Relaxed crystal structures

RbCO2N5 (Cc), relaxed in r2SCAN:
{"group": "Cc", "cell": {"a": 12.038, "b": 5.159, "c": 8.805, "beta": 93.95}, "sites": [["Rb", "4a", 0, 0.0562, 0], ["C", "4a", 0.2489, 0.263, 0.7807], ["O", "4a", 0.2253, 0.0967, 0.4252], ["O", "4a", 0.3926, 0.0491, 0.9061], ["N", "4a", 0.1396, 0.4981, 0.1514], ["N", "4a", 0.1413, 0.2935, 0.7396], ["N", "4a", 0.2429, 0.4096, 0.1416], ["N", "4a", 0.2911, 0.0585, 0.8769], ["N", "4a", 0.314, 0.4417, 0.7235]]}

RbCO2N6 (P-1), relaxed in r2SCAN:
{"group": "P-1", "cell": {"a": 5.376, "b": 7.089, "c": 8.597, "alpha": 66.66, "beta": 86.52, "gamma": 70.98}, "sites": [["Rb", "2i", 0.0787, 0.2916, 0.3403], ["C", "2i", 0.4366, 0.925, 1.0002], ["O", "2i", 0.3421, 0.3361, 0.6369], ["O", "2i", 0.3919, 0.8056, 0.5191], ["N", "2i", 0.2029, 0.7073, 0.0802], ["N", "2i", 0.227, 0.8642, 0.2732], ["N", "2i", 0.2833, 0.7243, 0.9317], ["N", "2i", 0.298, 0.8318, 0.127], ["N", "2i", 0.4303, 0.8561, 0.8785], ["N", "2i", 0.4363, 0.7718, 0.3864]]}

RbN3 (I4/mcm), relaxed in HSEsol:
{"group": "I4/mcm", "cell": {"a": 6.255, "c": 7.452}, "sites": [["Rb", "4a", 0, 0, 0.25], ["N", "4d", 0, 0.5, 0], ["N", "8h", 0.1318, 0.6318, 0]]}

RbC4N5 (P21/c), relaxed in r2SCAN:
{"group": "P2_1/c", "cell": {"a": 9.424, "b": 10.64, "c": 7.069, "beta": 102.88}, "sites": [["Rb", "4e", 0.1806, 0.1486, 0.4316], ["C", "4e", 0.1922, 0.5445, 0.4852], ["C", "4e", 0.1938, 0.6764, 0.4755], ["C", "4e", 0.3075, 0.7396, 0.0478], ["C", "4e", 0.4516, 0.7367, 0.6467], ["N", "4e", 0.0765, 0.7458, 0.3923], ["N", "4e", 0.1169, 0.6346, 0.9139], ["N", "4e", 0.192, 0.064, 0.9955], ["N", "4e", 0.2548, 0.6224, 0.0066], ["N", "4e", 0.4297, 0.2182, 0.7711]]}
